Relaxed structures: MgVPCl

Biaxial strain was applied to MgVPCl in the (001) plane. Positive strain is tensile. Indices refer to the conventional cell of the ordered crystal (P4/mmm). The atoms and the rest of the lattice relaxed, so that the only stress is the imposed one.

MgVPCl (P4/mmm), -0.75% biaxial strain in the (001) plane, spin-polarized, relaxed in PBE (Quantum ESPRESSO):
{"group": "P4/mmm", "cell": {"a": 3.697, "c": 5.125}, "sites": [["Cl", "1c", 0.5, 0.5, 0], ["Mg", "1d", 0.5, 0.5, 0.5], ["P", "1b", 0, 0, 0.5], ["V", "1a", 0, 0, 0]]}

MgVPCl (P4/mmm), -1.5% biaxial strain in the (001) plane, spin-polarized, relaxed in PBE (Quantum ESPRESSO):
{"group": "P4/mmm", "cell": {"a": 3.669, "c": 5.135}, "sites": [["Cl", "1c", 0.5, 0.5, 0], ["Mg", "1d", 0.5, 0.5, 0.5], ["P", "1b", 0, 0, 0.5], ["V", "1a", 0, 0, 0]]}

MgVPCl (P4/mmm), -2.25% biaxial strain in the (001) plane, spin-polarized, relaxed in PBE (Quantum ESPRESSO):
{"group": "P4/mmm", "cell": {"a": 3.641, "c": 5.144}, "sites": [["Cl", "1c", 0.5, 0.5, 0], ["Mg", "1d", 0.5, 0.5, 0.5], ["P", "1b", 0, 0, 0.5], ["V", "1a", 0, 0, 0]]}

MgVPCl (P4/mmm), -2.25% biaxial strain in the (001) plane, other dimensions held, spin-polarized, relaxed in PBE (Quantum ESPRESSO):
{"group": "P4/mmm", "cell": {"a": 3.641, "c": 5.115}, "sites": [["Cl", "1c", 0.5, 0.5, 0], ["Mg", "1d", 0.5, 0.5, 0.5], ["P", "1b", 0, 0, 0.5], ["V", "1a", 0, 0, 0]]}
